Relaxed structures from a DFT study of CH2OH adsorbed on Al/Sc-terminated Al3Sc(111)

They can include metastable forms and reference structures, such as a clean host or a free molecule. Learned potentials proposed many of the starting structures, and made any amorphous part.

A slab (Al48CH3OSc16), relaxed in rev-vdW-DF2 with the first 32 atoms held:
69
Lattice="11.5808 0 0 -5.7904 10.0292 0 0 0 22.5" pbc="T T F"
Sc 0 0 6
Al 2.895 0 6
Sc 5.79 0 6
Al 8.686 0 6
Al -1.448 2.507 6
Al 1.448 2.507 6
Al 4.343 2.507 6
Al 7.238 2.507 6
Sc -2.895 5.015 6
Al 0 5.015 6
Sc 2.895 5.015 6
Al 5.79 5.015 6
Al -4.343 7.522 6
Al -1.448 7.522 6
Al 1.448 7.522 6
Al 4.343 7.522 6
Al 1.448 0.836 8.364
Al 4.343 0.836 8.364
Al 7.238 0.836 8.364
Al 10.133 0.836 8.364
Sc 0 3.343 8.364
Al 2.895 3.343 8.364
Sc 5.79 3.343 8.364
Al 8.686 3.343 8.364
Al -1.448 5.85 8.364
Al 1.448 5.85 8.364
Al 4.343 5.85 8.364
Al 7.238 5.85 8.364
Sc -2.895 8.358 8.364
Al 0 8.358 8.364
Sc 2.895 8.358 8.364
Al 5.79 8.358 8.364
Sc 2.869 1.677 10.688
Al 7.214 4.188 10.736
Sc -0.008 6.686 10.713
Sc 5.794 6.685 10.723
Al 4.331 9.176 10.746
Al -0.011 1.711 10.771
Al 5.779 1.714 10.828
Sc 8.666 1.672 10.757
Al -1.437 4.167 10.758
Al 1.404 4.168 10.764
Al 4.349 4.176 10.755
Al -2.89 6.739 10.767
Al 2.892 6.738 10.776
Al -4.315 9.179 10.763
Al -1.454 9.204 10.802
Al 1.445 9.183 10.768
Sc -2.892 5.027 13.039
Al 4.262 2.566 13.123
Sc 2.885 5.031 13.053
Al 2.986 9.903 13.092
Sc -5.769 10.028 13.056
Sc 5.837 0.059 13.249
Al -1.434 2.542 13.237
Al -0.013 5 13.249
Al 5.799 4.977 13.219
Al -4.308 7.544 13.244
Al -1.464 7.53 13.238
Al 1.479 7.527 13.207
Al -2.897 10.018 13.203
Al 1.419 2.526 13.253
Al 7.247 2.56 13.292
Al 4.365 7.504 13.268
C 6.848 1.609 15.166
O 6.018 0.398 15.381
H 7.824 1.383 15.622
H 6.378 2.445 15.707
H 5.161 0.657 15.769

A slab (Al48CH3OSc16), relaxed in rev-vdW-DF2 with the first 32 atoms held:
69
Lattice="11.5808 0 0 -5.7904 10.0292 0 0 0 22.5" pbc="T T F"
Sc 0 0 6
Al 2.895 0 6
Sc 5.79 0 6
Al 8.686 0 6
Al -1.448 2.507 6
Al 1.448 2.507 6
Al 4.343 2.507 6
Al 7.238 2.507 6
Sc -2.895 5.015 6
Al 0 5.015 6
Sc 2.895 5.015 6
Al 5.79 5.015 6
Al -4.343 7.522 6
Al -1.448 7.522 6
Al 1.448 7.522 6
Al 4.343 7.522 6
Al 1.448 0.836 8.364
Al 4.343 0.836 8.364
Al 7.238 0.836 8.364
Al 10.133 0.836 8.364
Sc 0 3.343 8.364
Al 2.895 3.343 8.364
Sc 5.79 3.343 8.364
Al 8.686 3.343 8.364
Al -1.448 5.85 8.364
Al 1.448 5.85 8.364
Al 4.343 5.85 8.364
Al 7.238 5.85 8.364
Sc -2.895 8.358 8.364
Al 0 8.358 8.364
Sc 2.895 8.358 8.364
Al 5.79 8.358 8.364
Sc 2.883 1.65 10.692
Sc 8.682 1.684 10.723
Al 7.233 4.16 10.732
Sc -0.008 6.684 10.712
Al 4.315 9.194 10.746
Al -0.002 1.714 10.768
Al 5.784 1.69 10.76
Al -1.406 4.164 10.761
Al 1.449 4.172 10.804
Al 4.365 4.155 10.831
Al -2.903 6.707 10.759
Al 2.881 6.698 10.779
Sc 5.779 6.671 10.755
Al -4.322 9.167 10.764
Al -1.482 9.165 10.762
Al 1.482 9.174 10.766
Sc 0.006 0.021 13.049
Sc -2.886 5.013 13.038
Sc 0.004 10.013 13.047
Al 4.348 2.422 13.136
Al 4.29 7.668 13.091
Al -1.419 2.535 13.246
Al 1.434 2.508 13.213
Al 7.215 2.534 13.225
Al -0.005 4.988 13.233
Al -4.315 7.528 13.234
Al 1.455 7.552 13.209
Al 8.671 0.017 13.251
Sc 2.966 5.024 13.265
Al 5.828 4.987 13.291
Al -1.454 7.52 13.257
Al -2.901 9.987 13.251
C 4.831 5.158 15.173
O 3.361 5.109 15.385
H 5.211 6.097 15.604
H 5.239 4.301 15.732
H 3.062 5.927 15.823

A slab (Al48CH3OSc16), relaxed in rev-vdW-DF2 with the first 32 atoms held:
69
Lattice="11.5808 0 0 -5.7904 10.0292 0 0 0 22.5" pbc="T T F"
Sc 0 0 6
Al 2.895 0 6
Sc 5.79 0 6
Al 8.686 0 6
Al -1.448 2.507 6
Al 1.448 2.507 6
Al 4.343 2.507 6
Al 7.238 2.507 6
Sc -2.895 5.015 6
Al 0 5.015 6
Sc 2.895 5.015 6
Al 5.79 5.015 6
Al -4.343 7.522 6
Al -1.448 7.522 6
Al 1.448 7.522 6
Al 4.343 7.522 6
Al 1.448 0.836 8.364
Al 4.343 0.836 8.364
Al 7.238 0.836 8.364
Al 10.133 0.836 8.364
Sc 0 3.343 8.364
Al 2.895 3.343 8.364
Sc 5.79 3.343 8.364
Al 8.686 3.343 8.364
Al -1.448 5.85 8.364
Al 1.448 5.85 8.364
Al 4.343 5.85 8.364
Al 7.238 5.85 8.364
Sc -2.895 8.358 8.364
Al 0 8.358 8.364
Sc 2.895 8.358 8.364
Al 5.79 8.358 8.364
Al -0.013 1.688 10.731
Al 5.809 1.683 10.737
Sc 8.691 1.672 10.736
Sc -0.009 6.702 10.703
Sc 5.787 6.695 10.719
Al 1.479 9.174 10.749
Sc 2.908 1.697 10.792
Al -1.438 4.175 10.766
Al 1.397 4.165 10.78
Al 4.364 4.184 10.757
Al 7.196 4.16 10.779
Al -2.904 6.731 10.768
Al 2.884 6.707 10.768
Al -4.323 9.194 10.76
Al -1.48 9.182 10.758
Al 4.31 9.171 10.768
Sc -0.004 0.006 13.046
Sc 0.022 9.998 13.021
Sc 2.854 4.98 13.058
Sc 8.661 5.019 13.051
Al -1.417 2.539 13.249
Al 1.374 2.543 13.219
Al 5.764 5 13.21
Al -0.074 5.057 13.184
Al 1.465 7.517 13.233
Al -2.905 9.978 13.2
Al 2.898 9.979 13.242
Al 4.508 2.501 13.296
Al 7.252 2.485 13.261
Al -4.339 7.54 13.25
Al -1.478 7.529 13.253
Al 4.322 7.526 13.258
C 2.428 3.385 14.914
O 3.697 2.632 15.178
H 2.683 4.438 15.196
H 3.46 1.718 15.456
H 1.706 3.092 15.693

A slab (Al48CH3OSc16), relaxed in rev-vdW-DF2 with the first 32 atoms held:
69
Lattice="11.5808 0 0 -5.7904 10.0292 0 0 0 22.5" pbc="T T F"
Sc 0 0 6
Al 2.895 0 6
Sc 5.79 0 6
Al 8.686 0 6
Al -1.448 2.507 6
Al 1.448 2.507 6
Al 4.343 2.507 6
Al 7.238 2.507 6
Sc -2.895 5.015 6
Al 0 5.015 6
Sc 2.895 5.015 6
Al 5.79 5.015 6
Al -4.343 7.522 6
Al -1.448 7.522 6
Al 1.448 7.522 6
Al 4.343 7.522 6
Al 1.448 0.836 8.364
Al 4.343 0.836 8.364
Al 7.238 0.836 8.364
Al 10.133 0.836 8.364
Sc 0 3.343 8.364
Al 2.895 3.343 8.364
Sc 5.79 3.343 8.364
Al 8.686 3.343 8.364
Al -1.448 5.85 8.364
Al 1.448 5.85 8.364
Al 4.343 5.85 8.364
Al 7.238 5.85 8.364
Sc -2.895 8.358 8.364
Al 0 8.358 8.364
Sc 2.895 8.358 8.364
Al 5.79 8.358 8.364
Sc 2.91 1.675 10.703
Al -1.441 4.186 10.727
Sc -0.007 6.679 10.745
Sc 5.796 6.681 10.713
Al 1.439 9.176 10.729
Al 0.006 1.725 10.783
Al 5.792 1.707 10.755
Sc 8.697 1.652 10.805
Al 1.433 4.17 10.77
Al 4.381 4.165 10.764
Al 7.218 4.16 10.765
Al -2.902 6.729 10.765
Al 2.895 6.729 10.778
Al -4.328 9.194 10.761
Al -1.492 9.173 10.752
Al 4.325 9.168 10.765
Sc -2.891 5.022 13.042
Sc 2.912 5.033 13.049
Sc -0.043 10.026 13.015
Sc -0.007 0.052 13.055
Al 1.53 2.546 13.194
Al 4.37 2.541 13.245
Al 7.2 2.544 13.211
Al -1.388 2.555 13.239
Al 5.793 5.005 13.249
Al 4.357 7.532 13.215
Al -2.917 10.017 13.236
Al -0.002 4.971 13.255
Al -1.486 7.539 13.259
Al 1.433 7.538 13.259
Al -4.329 7.55 13.254
Al 2.796 9.913 13.251
C 10.425 1.234 14.936
O 9.135 0.506 15.119
H 11.258 0.525 15.186
H -1.094 1.998 15.727
H 3.407 9.858 15.825
